Relaxed crystal structures

Ti4SiN3 (P63/mmc), relaxed in r2SCAN+rVV10:
{"group": "P6_3/mmc", "cell": {"a": 2.984, "c": 22.473}, "sites": [["Ti", "4e", 0, 0, 0.1604], ["Ti", "4f", "1/3", "2/3", 0.0552], ["Si", "2c", "1/3", "2/3", 0.25], ["N", "2a", 0, 0, 0], ["N", "4f", "1/3", "2/3", 0.6088]]}

Ti4PbC3 (P63/mmc), relaxed in r2SCAN+rVV10:
{"group": "P6_3/mmc", "cell": {"a": 3.14, "c": 23.75}, "sites": [["Ti", "4e", 0, 0, 0.1487], ["Ti", "4f", "1/3", "2/3", 0.0495], ["Pb", "2c", "1/3", "2/3", 0.25], ["C", "2a", 0, 0, 0], ["C", "4f", "1/3", "2/3", 0.6061]]}

Hf4SnC3 (P63/mmc), relaxed in r2SCAN+rVV10:
{"group": "P6_3/mmc", "cell": {"a": 3.309, "c": 24.952}, "sites": [["Hf", "4e", 0, 0, 0.1543], ["Hf", "4f", "1/3", "2/3", 0.0513], ["Sn", "2c", "1/3", "2/3", 0.25], ["C", "2a", 0, 0, 0], ["C", "4f", "1/3", "2/3", 0.6086]]}

Ti4SnC3 (P63/mmc), relaxed in r2SCAN+rVV10:
{"group": "P6_3/mmc", "cell": {"a": 3.115, "c": 23.591}, "sites": [["Ti", "4e", 0, 0, 0.151], ["Ti", "4f", "1/3", "2/3", 0.0503], ["Sn", "2c", "1/3", "2/3", 0.25], ["C", "2a", 0, 0, 0], ["C", "4f", "1/3", "2/3", 0.6069]]}

Hf4PbC3 (P63/mmc), relaxed in r2SCAN+rVV10:
{"group": "P6_3/mmc", "cell": {"a": 3.325, "c": 25.118}, "sites": [["Hf", "4e", 0, 0, 0.1524], ["Hf", "4f", "1/3", "2/3", 0.0507], ["Pb", "2c", "1/3", "2/3", 0.25], ["C", "2a", 0, 0, 0], ["C", "4f", "1/3", "2/3", 0.6079]]}
